Relaxed point defects in Co5Si12Mn2 (P4/mmm)

Each is one defect in a periodic cell, named by the atoms that it adds and removes. Nearby atoms may have rearranged, and its site needn't be the most stable one. Unless it was free, the lattice is the bulk crystal's, which may come from another functional.

One Mn vacancy (Co25Mn9Si60), relaxed in r2SCAN:
94
Lattice="-3.808 0 15.7482 0 -7.6159 -15.7482 11.4239 -3.808 -15.7482" pbc="T T T"
Mn 9.559 -9.528 -26.161
Si 7.632 -9.519 -24.802
Si 7.616 -9.518 -22.456
Mn 5.713 -9.526 -21.088
Mn 9.515 -9.523 -21.09
Si 7.616 -9.517 -19.644
Si 5.712 -7.616 -19.644
Si 9.518 -7.617 -19.645
Co 5.712 -9.52 -18.411
Si 7.617 -9.518 -17.055
Si 1.904 -7.615 -17.057
Si 5.712 -7.616 -17.061
Si 9.522 -7.618 -17.057
Co 3.81 -7.622 -15.747
Co 7.613 -7.61 -15.746
Co 11.418 -3.81 -15.747
Si 3.816 -9.521 -14.431
Si 7.602 -9.52 -14.443
Si 1.903 -7.629 -14.441
Si 5.71 -7.615 -14.437
Si 3.824 -5.712 -14.443
Si 7.611 -5.711 -14.431
Si 9.518 -3.814 -14.429
Co 5.72 -9.515 -13.077
Co 5.705 -5.716 -13.077
Co 9.526 -5.719 -13.077
Si 3.813 -9.516 -11.845
Si 1.904 -7.554 -11.835
Si 5.714 -7.615 -11.837
Si 0.061 -5.709 -11.834
Si 3.747 -5.712 -11.834
Si 7.611 -5.715 -11.846
Si 9.525 -3.812 -11.847
Co 0.007 -7.613 -10.398
Co 3.807 -7.609 -10.398
Co 7.619 -7.621 -10.4
Mn 5.673 -5.701 -10.413
Co 3.803 -3.809 -10.399
Co 7.617 -3.807 -10.419
Si 5.714 -7.615 -9.052
Si 1.906 -7.533 -9.072
Si 0.085 -5.712 -9.072
Si 3.725 -5.709 -9.072
Si 7.6 -5.712 -9.054
Si 1.903 -3.889 -9.072
Si 5.712 -3.791 -9.054
Si 9.521 -3.823 -9.054
Si -1.902 -7.618 -6.708
Si 1.904 -7.619 -6.712
Si 5.712 -7.617 -6.706
Si -0.002 -5.713 -6.712
Si 3.81 -5.712 -6.713
Si 7.616 -5.715 -6.708
Si 1.903 -3.807 -6.712
Si 5.709 -3.809 -6.708
Co 0.001 -7.616 -5.339
Co 3.806 -7.616 -5.34
Mn 1.904 -5.713 -5.339
Mn 5.716 -5.713 -5.34
Co 0.001 -3.81 -5.339
Co 3.806 -3.811 -5.339
Co 7.615 -3.81 -5.332
Si -1.901 -7.616 -3.895
Si 0 -5.712 -3.898
Si 3.806 -5.713 -3.897
Si 1.902 -3.809 -3.896
Si 5.707 -3.81 -3.894
Si -0.001 -1.91 -3.894
Si 3.808 -1.905 -3.896
Co -1.904 -5.712 -2.664
Co 1.902 -5.711 -2.66
Co 5.708 -5.714 -2.662
Co 1.904 -1.904 -2.662
Si -0.003 -5.713 -1.307
Si 3.805 -5.709 -1.308
Si 1.908 -3.807 -1.31
Si 5.71 -3.81 -1.311
Si -0.002 -1.903 -1.311
Si 3.808 -1.906 -1.309
Co 0.005 -3.805 0.001
Co 3.808 -3.807 0.005
Si -1.905 -3.793 1.308
Si 1.904 -3.8 1.319
Si 0.001 -1.904 1.309
Co -1.903 -5.712 2.611
Co 1.9 -1.896 2.671
Si -1.902 -3.868 3.914
Si 1.901 -3.802 3.902
Si 0 -1.903 3.912
Mn -1.913 -1.942 5.335
Mn 1.914 -1.863 5.335
Si 0 -1.904 6.697
Si 0 -1.904 9.042
Mn -1.905 -1.901 10.409
